Relaxed point defects in Si2N2O (Cmc21)

Each is one defect in a periodic cell, named by the atoms that it adds and removes. Nearby atoms may have rearranged, and its site needn't be the most stable one. Unless it was free, the lattice is the bulk crystal's, which may come from another functional.

One interstitial O atom (N32O17Si32, charge -1, atomic moments summing to 0.8 μB), loosely relaxed in r2SCAN:
81
Lattice="8.885 -5.5016 0 -8.885 -5.5016 0 0 -5.5016 -9.7122" pbc="T T T"
N -2.516 -14.493 -9.059
N 2.502 -14.472 -9.087
N -6.953 -11.723 -9.094
N -1.88 -11.67 -9.111
N 1.972 -11.706 -9.089
N 6.951 -11.703 -9.096
N -2.454 -8.942 -9.113
N 2.592 -8.948 -9.081
O 0.006 -15.379 -8.559
O 4.45 -12.648 -8.601
O 0.063 -9.827 -8.581
Si -2.985 -12.894 -8.501
Si -1.517 -10.181 -8.355
Si -2.853 -7.441 -8.36
Si 2.88 -12.962 -8.335
Si -7.312 -10.212 -8.332
Si 1.631 -10.186 -8.335
Si 7.307 -10.188 -8.337
Si 2.845 -7.428 -8.267
O -4.516 -12.449 -8.041
N -2.429 -13.077 -6.748
N 2.505 -13.117 -6.663
N -6.931 -10.371 -6.659
N 1.995 -10.374 -6.665
N -1.905 -10.315 -6.689
N 6.902 -10.326 -6.677
N -2.517 -7.581 -6.683
N 2.318 -7.656 -6.643
O -4.431 -9.438 -6.154
O 0.019 -12.153 -6.132
O 4.432 -9.342 -6.144
O -0.056 -6.627 -6.138
Si 6.023 -9.024 -5.966
Si 1.591 -11.864 -5.906
Si -1.574 -11.849 -5.949
Si -6.005 -9.129 -5.908
Si -2.853 -9.103 -5.938
Si 2.851 -9.101 -5.891
Si 1.518 -6.36 -5.886
Si -1.628 -6.317 -5.93
N -1.968 -11.671 -4.264
N -2.477 -8.932 -4.277
N 6.392 -8.911 -4.273
N -1.996 -6.162 -4.27
N 1.964 -11.713 -4.234
N -6.388 -8.97 -4.239
N 2.489 -8.967 -4.215
N 1.916 -6.215 -4.218
O -0.011 -4.367 -3.757
O -0.006 -9.889 -3.692
O -4.442 -7.145 -3.652
O 4.425 -7.115 -3.737
Si -1.6 -10.175 -3.457
Si 1.567 -10.211 -3.466
Si -6.026 -7.464 -3.468
Si 2.861 -7.451 -3.474
Si -2.852 -7.437 -3.525
Si 6.01 -7.413 -3.503
Si -1.594 -4.66 -3.52
Si 1.555 -4.695 -3.471
N -2.31 -7.614 -1.91
N 1.968 -10.357 -1.801
N -2.008 -10.284 -1.799
N -6.453 -7.623 -1.82
N 2.506 -7.597 -1.798
N 6.384 -7.563 -1.827
N -1.942 -4.815 -1.843
N 1.905 -4.832 -1.798
O 4.395 -4.098 -1.456
O 0.031 -6.653 -1.308
O -4.426 -3.906 -1.291
O -0.026 -1.113 -1.316
Si -7.33 -6.361 -1.052
Si -1.534 -6.309 -1.07
Si 7.276 -6.282 -1.072
Si -2.85 -3.574 -1.068
Si 2.89 -3.609 -1.068
Si 2.883 -9.111 -1.048
Si -3.023 -8.976 -0.998
Si 1.594 -6.345 -1.048
O -3.862 -7.423 -0.445

One interstitial N atom (N33O16Si32, charge +1), loosely relaxed in r2SCAN:
81
Lattice="8.885 -5.5016 0 -8.885 -5.5016 0 0 -5.5016 -9.7122" pbc="T T T"
N 2.541 -14.332 -9.183
N -2.578 -14.484 -9.06
N -1.933 -11.721 -9.093
N 7.013 -11.72 -9.082
N -6.895 -11.579 -9.124
N 1.964 -11.622 -9.114
N -2.507 -8.961 -9.096
N 2.463 -8.855 -9.104
O -0.05 -15.198 -8.786
O 4.482 -12.542 -8.676
Si -7.376 -10.022 -8.568
O -0.009 -9.841 -8.577
O -4.451 -12.571 -8.483
Si 2.92 -12.843 -8.39
Si 7.326 -10.189 -8.359
Si 1.57 -10.122 -8.353
Si -2.86 -7.439 -8.365
Si -2.874 -12.947 -8.319
Si -1.575 -10.203 -8.346
Si 2.844 -7.358 -8.327
N -7.001 -9.913 -6.847
N -2.416 -13.116 -6.667
N 2.611 -12.971 -6.678
N -1.937 -10.352 -6.671
N 1.977 -10.277 -6.686
N -2.613 -7.6 -6.675
N 2.457 -7.574 -6.651
N 1.092 -5.382 -6.691
N -1.809 -4.889 -6.645
O 0.061 -12.152 -6.197
O 4.519 -9.416 -6.176
O -4.45 -9.507 -6.144
Si -1.516 -11.852 -5.917
Si 1.61 -11.769 -5.925
Si -2.862 -9.129 -5.912
Si 2.951 -9.087 -5.931
Si 6.106 -9.117 -5.906
Si -5.903 -8.915 -5.847
Si -1.649 -6.45 -5.849
O -0.204 -7.244 -5.743
Si 1.322 -6.761 -5.653
N 2.518 -8.872 -4.27
N -1.859 -11.693 -4.24
N 1.962 -11.625 -4.25
N -2.513 -8.956 -4.238
N -6.444 -8.885 -4.247
N 6.434 -8.943 -4.234
N -2.064 -6.178 -4.215
N 1.987 -6.187 -4.204
O -4.473 -7.155 -3.75
O -0.008 -4.447 -3.804
O 0.011 -9.789 -3.707
O 4.526 -7.076 -3.75
Si -1.554 -10.17 -3.475
Si 1.583 -10.113 -3.497
Si -2.907 -7.458 -3.457
Si -6.045 -7.38 -3.471
Si 2.97 -7.387 -3.474
Si 6.094 -7.427 -3.489
Si -1.582 -4.71 -3.476
Si 1.562 -4.67 -3.494
N -1.96 -10.332 -1.806
N 1.985 -10.261 -1.834
N -2.512 -7.596 -1.792
N 6.456 -7.586 -1.816
N -6.377 -7.528 -1.811
N 2.573 -7.505 -1.825
N -1.896 -4.841 -1.796
N 1.911 -4.773 -1.821
O -4.388 -3.894 -1.372
O 0.024 -6.696 -1.307
O 4.411 -3.906 -1.309
O 0.043 -1.093 -1.319
Si 2.947 -9.022 -1.119
Si -1.553 -6.366 -1.052
Si -7.275 -6.271 -1.082
Si 1.584 -6.302 -1.074
Si 7.349 -6.33 -1.058
Si -2.819 -3.59 -1.067
Si 2.851 -3.543 -1.059
Si -2.899 -9.107 -1.038

One interstitial N atom (N33O16Si32, charge +3), loosely relaxed in r2SCAN:
81
Lattice="8.885 -5.5016 0 -8.885 -5.5016 0 0 -5.5016 -9.7122" pbc="T T T"
N 2.544 -14.307 -9.166
N -6.903 -11.572 -9.159
N 2.014 -11.576 -9.153
N 5.615 -9.504 -9.205
N 2.563 -8.828 -9.172
N -1.906 -11.683 -9.089
N -2.518 -8.993 -9.105
N -1.733 -6.328 -9.008
O 4.538 -12.53 -8.61
O 0.039 -15.28 -8.547
N 4.82 -9.874 -8.502
O 0.058 -9.734 -8.514
Si 2.938 -12.82 -8.391
O -4.438 -12.398 -8.366
Si -1.479 -10.15 -8.413
Si 1.651 -10.09 -8.375
Si -7.207 -10.045 -8.418
Si 2.846 -7.31 -8.368
Si -2.828 -7.506 -8.326
Si -0.977 -5.308 -7.876
Si -2.966 -12.114 -7.836
N -2.177 -10.583 -6.804
N 2.587 -12.991 -6.715
N -6.925 -10.222 -6.741
N 2.031 -10.247 -6.722
N 2.369 -7.505 -6.734
N -2.374 -13.141 -6.632
N 6.81 -10.433 -6.622
N -2.447 -7.732 -6.639
O -0.122 -6.334 -6.565
O 0.11 -12.052 -6.184
O -4.491 -9.461 -6.152
O 4.416 -9.194 -6.163
Si 1.693 -11.742 -5.952
Si 1.554 -6.204 -6.008
Si -2.938 -9.212 -5.892
Si 5.992 -9.1 -5.896
Si -6.035 -9.002 -5.934
Si 2.835 -8.968 -5.933
Si -1.431 -11.952 -5.827
Si -1.705 -6.422 -5.826
N 2.039 -11.579 -4.287
N -6.451 -8.853 -4.28
N 2.468 -8.823 -4.279
N 1.85 -6.112 -4.326
N -1.858 -11.768 -4.202
N -2.508 -9.047 -4.228
N 6.301 -8.992 -4.21
N -1.859 -6.291 -4.17
O 0.014 -9.84 -3.779
O -4.4 -7.132 -3.804
O 4.446 -7.002 -3.762
O -0.078 -4.293 -3.826
Si -1.511 -10.249 -3.479
Si 1.603 -10.094 -3.527
Si -2.867 -7.505 -3.486
Si 5.987 -7.452 -3.46
Si -5.994 -7.357 -3.54
Si 2.853 -7.315 -3.545
Si -1.603 -4.696 -3.469
Si 1.488 -4.591 -3.549
N 1.937 -10.215 -1.854
N -6.345 -7.469 -1.868
N 2.509 -7.459 -1.872
N 1.794 -4.733 -1.86
N -1.935 -10.389 -1.794
N -2.54 -7.648 -1.779
N 6.408 -7.593 -1.784
N -1.971 -4.884 -1.806
O 4.311 -3.963 -1.588
Si -3.021 -9.203 -1.357
O -4.449 -3.871 -1.362
O 0.059 -1.128 -1.357
O -0.019 -6.702 -1.264
Si 2.773 -3.508 -1.173
Si 2.882 -8.973 -1.135
Si 1.543 -6.271 -1.095
Si -7.27 -6.23 -1.124
Si -2.883 -3.614 -1.076
Si -1.589 -6.391 -1.046
Si 7.389 -6.395 -1.028

One interstitial N atom (N33O16Si32, charge -1), loosely relaxed in r2SCAN:
81
Lattice="8.885 -5.5016 0 -8.885 -5.5016 0 0 -5.5016 -9.7122" pbc="T T T"
N -2.648 -14.477 -9.064
N 2.619 -14.475 -9.072
N -6.999 -11.682 -9.06
N -1.959 -11.728 -9.085
N 1.977 -11.712 -9.072
N 6.99 -11.722 -9.07
N -2.49 -8.967 -9.082
N 2.489 -8.941 -9.07
O 0.004 -9.908 -8.589
O 4.483 -12.591 -8.543
O -4.485 -12.548 -8.548
Si 7.359 -10.144 -8.4
N 0.05 -15.058 -8.324
Si -2.92 -12.957 -8.329
Si 2.915 -12.951 -8.319
Si -1.574 -10.219 -8.336
Si 1.581 -10.204 -8.325
Si -7.263 -10.147 -8.277
Si -2.829 -7.441 -8.328
Si 2.833 -7.418 -8.32
N -2.519 -13.095 -6.658
N -1.929 -10.357 -6.661
N 6.879 -10.36 -6.687
N -2.447 -7.606 -6.661
N 2.525 -13.092 -6.644
N -6.85 -10.351 -6.615
N 1.935 -10.344 -6.649
N 2.47 -7.593 -6.648
O 0.006 -12.193 -6.133
O -4.404 -9.401 -6.119
O 4.421 -9.412 -6.113
O 0.012 -6.625 -6.108
Si -1.573 -11.874 -5.909
Si 1.579 -11.862 -5.897
Si -5.975 -9.089 -5.867
Si -2.825 -9.098 -5.903
Si 2.851 -9.094 -5.893
Si 6.01 -9.117 -5.912
Si -1.576 -6.32 -5.918
Si 1.589 -6.333 -5.876
N -1.947 -11.712 -4.243
N 1.959 -11.699 -4.229
N 6.402 -8.959 -4.233
N -6.374 -8.941 -4.199
N -2.467 -8.949 -4.236
N 2.47 -8.942 -4.225
N -1.947 -6.201 -4.234
N 1.967 -6.197 -4.203
O -0.005 -9.897 -3.661
O -4.431 -7.123 -3.692
O 4.454 -7.143 -3.7
O 0.011 -4.378 -3.718
Si -1.59 -10.212 -3.466
Si 1.578 -10.197 -3.457
Si 6.035 -7.452 -3.462
Si -2.852 -7.448 -3.471
Si 2.879 -7.448 -3.457
Si -1.566 -4.699 -3.474
Si 1.584 -4.688 -3.455
Si -6.01 -7.427 -3.441
N -2.061 -10.383 -1.84
N 2.017 -10.349 -1.814
N -6.406 -7.564 -1.776
N -2.473 -7.604 -1.803
N 2.512 -7.589 -1.785
N 6.426 -7.592 -1.796
N -1.928 -4.851 -1.798
N 1.94 -4.833 -1.781
O 0.004 -1.199 -1.395
O 0.016 -6.658 -1.279
O -4.404 -3.905 -1.333
O 4.41 -3.877 -1.333
Si -2.836 -3.592 -1.051
Si -2.894 -9.107 -1.043
Si 2.911 -9.104 -1.042
Si -1.562 -6.366 -1.04
Si 1.586 -6.353 -1.029
Si -7.348 -6.306 -1.03
Si 7.347 -6.315 -1.032
Si 2.851 -3.573 -1.037
O -0.262 -9.79 -0.089

One interstitial N atom (N33O16Si32, charge -3), loosely relaxed in r2SCAN:
81
Lattice="8.885 -5.5016 0 -8.885 -5.5016 0 0 -5.5016 -9.7122" pbc="T T T"
N -1.973 -11.684 -9.161
N 2.006 -11.66 -9.172
N -2.491 -14.454 -9.129
N 2.481 -14.436 -9.139
N -6.908 -11.69 -9.126
N 6.92 -11.708 -9.117
N -2.462 -9.002 -9.073
N 2.494 -8.973 -9.093
O 0.019 -9.573 -8.897
O -0.004 -15.399 -8.636
O 4.448 -12.658 -8.581
O -4.429 -12.643 -8.589
Si -2.835 -12.92 -8.363
Si 2.85 -12.912 -8.371
Si -7.307 -10.183 -8.377
Si 7.301 -10.199 -8.37
Si -2.852 -7.509 -8.364
Si 2.875 -7.476 -8.369
Si 1.396 -10.265 -8.273
Si -1.293 -10.346 -8.204
N -0.024 -11.456 -7.281
N -2.396 -13.086 -6.727
N 2.385 -13.065 -6.742
N -6.961 -10.318 -6.7
N 2.024 -10.311 -6.669
N 6.955 -10.334 -6.692
N -2.501 -7.576 -6.678
N 2.514 -7.559 -6.687
N -2.047 -10.335 -6.641
O -4.513 -9.311 -6.151
O 4.498 -9.33 -6.155
Si 1.257 -11.867 -6.055
O 0.005 -6.667 -6.139
Si -1.28 -11.888 -6.025
Si -6.094 -9.016 -5.954
Si -2.913 -9.101 -5.933
Si 2.903 -9.091 -5.941
Si 6.081 -9.038 -5.947
Si -1.583 -6.345 -5.935
Si 1.589 -6.33 -5.94
O 0.002 -12.749 -5.323
N -2.006 -11.643 -4.297
N 2.009 -11.62 -4.32
N -6.43 -8.902 -4.275
N -2.515 -8.921 -4.256
N 2.499 -8.904 -4.268
N 6.417 -8.923 -4.267
N -1.973 -6.18 -4.267
N 1.984 -6.164 -4.275
O -0.005 -9.841 -3.733
O -4.456 -7.113 -3.71
O 4.459 -7.12 -3.709
O -0.002 -4.428 -3.741
Si -1.596 -10.196 -3.539
Si 1.588 -10.183 -3.547
Si -6.062 -7.377 -3.541
Si -2.884 -7.429 -3.504
Si 2.885 -7.419 -3.511
Si 6.061 -7.399 -3.523
Si -1.585 -4.674 -3.51
Si 1.583 -4.659 -3.519
N 1.964 -10.314 -1.851
N -1.963 -4.828 -1.854
N 1.966 -4.812 -1.861
N -1.962 -10.328 -1.841
N -6.408 -7.57 -1.844
N -2.477 -7.576 -1.842
N 2.489 -7.566 -1.847
N 6.414 -7.591 -1.831
O 0.008 -6.63 -1.336
O -4.427 -3.878 -1.307
O 4.435 -3.874 -1.324
O 0.003 -1.106 -1.306
Si -2.87 -9.081 -1.085
Si 2.879 -9.073 -1.091
Si -7.3 -6.319 -1.086
Si -1.575 -6.317 -1.077
Si 1.587 -6.306 -1.087
Si 7.303 -6.335 -1.079
Si -2.833 -3.595 -1.014
Si 2.849 -3.575 -1.044

One interstitial N atom (N33O16Si32, charge +2, atomic moments summing to 0.7 μB), loosely relaxed in r2SCAN:
81
Lattice="8.885 -5.5016 0 -8.885 -5.5016 0 0 -5.5016 -9.7122" pbc="T T T"
N 2.484 -14.329 -9.121
N -1.908 -11.693 -9.113
N -6.972 -11.571 -9.123
N 2.005 -11.568 -9.116
N 6.067 -9.447 -9.141
N -2.523 -8.999 -9.141
N 2.495 -8.789 -9.134
N -1.79 -6.336 -9.094
O -0.051 -15.23 -8.643
O 4.507 -12.558 -8.611
N 4.989 -9.675 -8.619
O 0.039 -9.747 -8.493
Si 2.909 -12.834 -8.365
O -4.456 -12.368 -8.446
Si -1.496 -10.153 -8.436
Si -7.327 -10.058 -8.374
Si -2.842 -7.507 -8.362
Si 7.438 -10.395 -8.266
Si 1.64 -10.072 -8.346
Si 2.827 -7.289 -8.338
Si -2.995 -12.109 -7.872
N -2.221 -10.598 -6.842
N -2.41 -13.151 -6.664
N 2.557 -12.984 -6.689
N 6.898 -10.442 -6.666
N -7.037 -10.224 -6.691
N 2.009 -10.224 -6.688
N -2.444 -7.725 -6.693
N 2.499 -7.474 -6.674
O 0.087 -12.039 -6.205
O -4.53 -9.456 -6.179
O 0.006 -6.663 -6.196
O 4.441 -9.323 -6.117
Si -1.461 -11.957 -5.862
Si 1.67 -11.727 -5.934
Si -2.967 -9.19 -5.94
Si 6.02 -9.143 -5.917
Si -6.082 -9.012 -5.928
Si 2.876 -8.973 -5.906
Si -1.566 -6.451 -5.897
Si 1.557 -6.251 -5.921
N 2.013 -11.581 -4.264
N -2.522 -9.045 -4.281
N 6.372 -9 -4.251
N -6.455 -8.843 -4.262
N 1.967 -6.09 -4.262
N -1.863 -11.766 -4.235
N 2.48 -8.827 -4.249
N -1.913 -6.274 -4.239
O 0.002 -9.83 -3.786
O -4.413 -7.14 -3.78
O 4.479 -7.059 -3.761
O -0.042 -4.351 -3.778
Si -1.532 -10.238 -3.518
Si 1.588 -10.087 -3.507
Si -2.864 -7.499 -3.527
Si 6.022 -7.481 -3.502
Si -6.003 -7.354 -3.514
Si 2.889 -7.329 -3.499
Si -1.585 -4.737 -3.501
Si 1.535 -4.601 -3.504
N -1.951 -10.408 -1.846
N 1.9 -10.214 -1.827
N -2.481 -7.663 -1.831
N 6.414 -7.637 -1.835
N -6.337 -7.457 -1.835
N 2.535 -7.46 -1.823
N -1.989 -4.905 -1.837
N 1.843 -4.716 -1.816
O 4.352 -3.922 -1.449
O 0.044 -1.154 -1.388
Si -2.963 -9.187 -1.276
O 0.005 -6.671 -1.263
O -4.475 -3.895 -1.332
Si 2.856 -8.99 -1.086
Si -1.579 -6.398 -1.073
Si 7.363 -6.422 -1.095
Si 1.57 -6.252 -1.067
Si -7.298 -6.238 -1.096
Si -2.897 -3.639 -1.104
Si 2.805 -3.485 -1.107

One interstitial N atom (N33O16Si32, charge -2, atomic moments summing to 0.7 μB), loosely relaxed in r2SCAN:
81
Lattice="8.885 -5.5016 0 -8.885 -5.5016 0 0 -5.5016 -9.7122" pbc="T T T"
N -1.958 -11.69 -9.156
N 1.992 -11.656 -9.161
N -2.494 -14.452 -9.127
N 2.472 -14.429 -9.139
N -6.915 -11.685 -9.129
N 6.926 -11.71 -9.117
N -2.464 -9.001 -9.077
N 2.522 -8.954 -9.107
O 0.03 -9.597 -8.824
O -0.007 -15.388 -8.622
O 4.449 -12.659 -8.593
O -4.426 -12.617 -8.595
Si -2.842 -12.925 -8.366
Si 2.854 -12.914 -8.373
Si -7.31 -10.179 -8.376
Si 7.299 -10.199 -8.367
Si -2.853 -7.494 -8.361
Si 2.882 -7.447 -8.368
Si -1.382 -10.285 -8.267
Si 1.487 -10.201 -8.328
N -0.055 -11.536 -7.256
N -2.425 -13.089 -6.719
N 2.405 -13.067 -6.737
N -6.947 -10.317 -6.703
N 1.938 -10.303 -6.664
N 6.939 -10.332 -6.693
N -2.496 -7.575 -6.678
N 2.506 -7.56 -6.693
N -1.96 -10.32 -6.63
O 4.462 -9.363 -6.171
O -4.478 -9.341 -6.179
O 0.004 -6.654 -6.157
Si -1.332 -11.918 -5.967
Si 1.301 -11.897 -6.001
Si -6.06 -9.034 -5.956
Si -2.887 -9.092 -5.926
Si 2.873 -9.087 -5.938
Si 6.045 -9.056 -5.944
Si -1.579 -6.337 -5.934
Si 1.585 -6.324 -5.941
O 0.002 -12.763 -5.324
N -2.019 -11.65 -4.285
N 2.018 -11.623 -4.317
N -6.405 -8.906 -4.278
N -2.508 -8.922 -4.253
N 2.482 -8.902 -4.27
N 6.396 -8.93 -4.266
N -1.957 -6.18 -4.265
N 1.972 -6.16 -4.274
O -0.007 -9.863 -3.747
O -4.441 -7.102 -3.721
O 4.446 -7.12 -3.718
O 0 -4.399 -3.737
Si -1.595 -10.197 -3.529
Si 1.584 -10.183 -3.541
Si -6.039 -7.381 -3.541
Si -2.872 -7.424 -3.504
Si 2.872 -7.415 -3.512
Si 6.038 -7.41 -3.516
Si -1.581 -4.669 -3.512
Si 1.583 -4.652 -3.522
N 1.957 -10.313 -1.851
N 1.966 -4.806 -1.858
N -1.953 -10.33 -1.837
N -6.396 -7.564 -1.849
N -2.474 -7.577 -1.84
N 2.491 -7.563 -1.845
N 6.405 -7.591 -1.827
N -1.959 -4.826 -1.849
O 0.011 -6.627 -1.333
O -4.434 -3.887 -1.299
O 4.446 -3.88 -1.337
O 0.005 -1.125 -1.313
Si -2.863 -9.082 -1.087
Si 2.873 -9.072 -1.09
Si -7.302 -6.32 -1.091
Si -1.571 -6.321 -1.086
Si 1.589 -6.305 -1.093
Si 7.308 -6.339 -1.079
Si 2.868 -3.568 -1.068
Si -2.845 -3.596 -1.029

One interstitial Si atom (N32O16Si33, charge +4), loosely relaxed in r2SCAN:
81
Lattice="8.885 -5.5016 0 -8.885 -5.5016 0 0 -5.5016 -9.7122" pbc="T T T"
N -2.526 -14.453 -9.098
N 2.532 -14.453 -9.098
N -6.993 -11.667 -9.101
N 7 -11.668 -9.101
N -2.502 -8.882 -9.117
N 2.507 -8.882 -9.117
N -1.827 -11.76 -8.958
N 1.834 -11.762 -8.959
O 0.003 -15.173 -8.584
O -4.444 -12.516 -8.635
O 4.45 -12.515 -8.634
Si 0.004 -11.936 -8.644
O 0.003 -10.188 -8.591
Si -2.963 -13.024 -8.291
Si 2.97 -13.024 -8.291
Si -7.332 -10.163 -8.329
Si 7.337 -10.164 -8.329
Si -1.718 -10.068 -8.279
Si 1.721 -10.068 -8.28
Si -2.857 -7.346 -8.334
Si 2.863 -7.346 -8.335
O 0.004 -12.141 -6.835
N -2.517 -13.106 -6.654
N 2.523 -13.106 -6.653
N -6.977 -10.331 -6.657
N 6.982 -10.331 -6.657
N -2.527 -7.558 -6.667
N 2.531 -7.557 -6.668
N -1.962 -10.279 -6.64
N 1.968 -10.279 -6.641
O -4.462 -9.436 -6.197
O 4.468 -9.432 -6.198
O 0.002 -6.724 -6.154
Si -1.64 -11.826 -5.971
Si 1.642 -11.826 -5.973
Si -6.024 -9.137 -5.881
Si 6.03 -9.137 -5.88
Si -2.928 -9.039 -5.88
Si 2.933 -9.039 -5.881
Si -1.554 -6.347 -5.899
Si 1.558 -6.347 -5.899
N -1.818 -11.709 -4.291
N 1.821 -11.709 -4.293
N -6.381 -8.956 -4.218
N 6.385 -8.956 -4.216
N -2.552 -8.937 -4.222
N 2.556 -8.937 -4.223
N -1.942 -6.199 -4.221
N 1.946 -6.2 -4.222
O 0.002 -9.757 -3.757
O -4.489 -7.05 -3.749
O 4.493 -7.049 -3.748
O 0.002 -4.361 -3.704
Si -1.551 -10.15 -3.508
Si 1.556 -10.151 -3.51
Si -6.057 -7.418 -3.507
Si -2.926 -7.412 -3.501
Si 2.929 -7.412 -3.501
Si 6.06 -7.418 -3.506
Si -1.563 -4.691 -3.485
Si 1.568 -4.69 -3.486
N -1.946 -10.323 -1.841
N 1.95 -10.324 -1.842
N -6.407 -7.561 -1.832
N -2.524 -7.584 -1.806
N 2.525 -7.584 -1.806
N 6.411 -7.56 -1.831
N -1.894 -4.835 -1.768
N 1.898 -4.836 -1.768
O -4.412 -3.927 -1.309
O 4.416 -3.927 -1.306
O 0.002 -1.155 -1.344
Si -2.894 -9.128 -1.07
Si 2.898 -9.128 -1.071
Si -7.329 -6.318 -1.077
Si -1.687 -6.349 -1.064
Si 1.689 -6.35 -1.062
Si 7.334 -6.317 -1.077
Si -2.858 -3.546 -1.096
Si 2.861 -3.546 -1.097
O 0 -6.727 -0.713

One interstitial Si atom (N32O16Si33, charge +3, atomic moments summing to 0.6 μB), loosely relaxed in r2SCAN:
81
Lattice="8.885 -5.5016 0 -8.885 -5.5016 0 0 -5.5016 -9.7122" pbc="T T T"
N -2.507 -14.444 -9.094
N 2.513 -14.444 -9.094
N -6.969 -11.674 -9.1
N 6.975 -11.673 -9.1
N -2.444 -8.899 -9.116
N 2.448 -8.899 -9.116
N -1.907 -11.747 -9.047
N 1.912 -11.748 -9.048
Si 0.002 -12.148 -8.796
O 0.003 -15.283 -8.613
O -4.462 -12.575 -8.623
O 4.467 -12.573 -8.621
O 0.002 -10.343 -8.556
Si -2.951 -13.004 -8.296
Si 2.956 -13.003 -8.296
Si -7.326 -10.174 -8.333
Si 7.332 -10.174 -8.333
Si -1.699 -10.138 -8.289
Si 1.703 -10.138 -8.289
Si -2.84 -7.379 -8.333
Si 2.845 -7.379 -8.333
N -2.488 -13.076 -6.661
N 2.492 -13.076 -6.661
N -6.97 -10.322 -6.66
N -1.987 -10.304 -6.651
N 1.992 -10.304 -6.651
N 6.975 -10.321 -6.66
N -2.51 -7.562 -6.665
N 2.514 -7.562 -6.665
O 0.002 -12.078 -6.363
O -4.469 -9.398 -6.199
O 4.473 -9.398 -6.201
O 0.002 -6.703 -6.164
Si -1.588 -11.819 -5.907
Si 1.592 -11.819 -5.908
Si -6.034 -9.099 -5.899
Si -2.918 -9.053 -5.894
Si 2.923 -9.053 -5.895
Si 6.038 -9.099 -5.899
Si -1.556 -6.337 -5.908
Si 1.561 -6.337 -5.907
N -1.878 -11.684 -4.242
N 1.883 -11.685 -4.242
N -6.379 -8.93 -4.231
N -2.535 -8.935 -4.234
N 2.541 -8.935 -4.235
N 6.384 -8.93 -4.231
N -1.934 -6.187 -4.231
N 1.939 -6.188 -4.231
O 0.003 -9.776 -3.74
O -4.465 -7.056 -3.748
O 4.47 -7.055 -3.747
O 0.002 -4.344 -3.722
Si -1.558 -10.148 -3.491
Si 1.564 -10.149 -3.49
Si -6.032 -7.406 -3.494
Si -2.904 -7.415 -3.515
Si 2.909 -7.416 -3.515
Si 6.036 -7.405 -3.494
Si -1.568 -4.666 -3.509
Si 1.572 -4.667 -3.509
N -1.942 -10.309 -1.821
N 1.947 -10.31 -1.82
N -2.518 -7.582 -1.826
N 2.522 -7.583 -1.827
N -6.39 -7.549 -1.82
N 6.394 -7.549 -1.82
N -1.919 -4.809 -1.809
N 1.924 -4.809 -1.809
O -4.415 -3.912 -1.276
O 4.419 -3.914 -1.274
O 0.002 -1.153 -1.33
Si -2.887 -9.11 -1.058
Si 2.892 -9.11 -1.059
Si -7.324 -6.313 -1.068
Si -1.706 -6.317 -1.106
Si 1.71 -6.317 -1.106
Si 7.329 -6.312 -1.068
Si -2.854 -3.538 -1.084
Si 2.859 -3.539 -1.084
O 0.002 -6.655 -0.876

O in place of one Si atom (N32O17Si31, charge +2, atomic moments summing to 1.5 μB), loosely relaxed in r2SCAN:
80
Lattice="8.885 -5.5016 0 -8.885 -5.5016 0 0 -5.5016 -9.7122" pbc="T T T"
N -2.546 -14.418 -9.103
N 2.904 -14.336 -9.145
N -1.957 -11.67 -9.11
N 1.915 -11.663 -9.122
N 6.958 -11.675 -9.077
N -2.551 -8.918 -9.103
N 2.449 -8.926 -9.098
N -6.925 -11.701 -8.899
O -0.174 -15.04 -8.837
O -4.448 -12.604 -8.57
O -0.037 -9.816 -8.562
O 4.47 -12.426 -8.518
Si -2.856 -12.896 -8.334
Si 2.909 -12.819 -8.34
Si -1.612 -10.156 -8.348
Si 1.52 -10.179 -8.331
Si 7.289 -10.153 -8.347
Si -2.87 -7.397 -8.334
O -7.079 -10.531 -8.177
Si 2.935 -7.543 -8.244
N -6.817 -10.541 -6.814
N -2.519 -13.068 -6.667
N 2.433 -13.092 -6.712
N 1.942 -10.368 -6.67
N -1.986 -10.326 -6.68
N 6.975 -10.311 -6.666
N -2.502 -7.578 -6.666
N 2.513 -7.693 -6.618
O -0.035 -12.16 -6.159
O -4.468 -9.41 -6.186
O -0.012 -6.673 -6.189
O 4.469 -9.475 -6.148
Si -6.025 -9.065 -5.986
Si 1.526 -11.857 -5.905
Si -1.599 -11.824 -5.913
Si 2.903 -9.199 -5.864
Si -2.886 -9.084 -5.917
Si 6.032 -9.085 -5.908
Si 1.553 -6.494 -5.907
Si -1.591 -6.332 -5.918
N -6.448 -8.936 -4.311
N -1.978 -6.181 -4.253
N 1.964 -6.187 -4.291
N -1.949 -11.668 -4.244
N 1.918 -11.685 -4.231
N 2.515 -8.965 -4.213
N -2.512 -8.933 -4.248
N 6.401 -8.923 -4.24
O -0.01 -4.396 -3.779
O -0.007 -9.837 -3.689
O -4.477 -7.143 -3.729
O 4.458 -7.093 -3.742
Si -1.584 -10.165 -3.483
Si 1.558 -10.175 -3.453
Si -6.051 -7.427 -3.487
Si -2.894 -7.422 -3.494
Si 2.895 -7.424 -3.511
Si 6.03 -7.413 -3.486
Si -1.581 -4.677 -3.493
Si 1.555 -4.685 -3.522
N 2.481 -7.544 -1.855
N -1.975 -10.312 -1.815
N 1.955 -10.289 -1.763
N -2.509 -7.559 -1.824
N -6.416 -7.531 -1.778
N 6.431 -7.55 -1.819
N -1.925 -4.81 -1.817
N 1.938 -4.803 -1.849
O -4.397 -3.868 -1.454
O -0.007 -6.646 -1.331
O 4.413 -3.873 -1.28
O 0.014 -1.113 -1.186
Si -2.893 -9.065 -1.082
Si 2.939 -9.036 -1.132
Si -1.574 -6.324 -1.072
Si 1.557 -6.315 -1.087
Si -2.843 -3.559 -1.084
Si 2.838 -3.567 -1.063
Si -7.322 -6.262 -1.013
Si 7.309 -6.3 -1.037
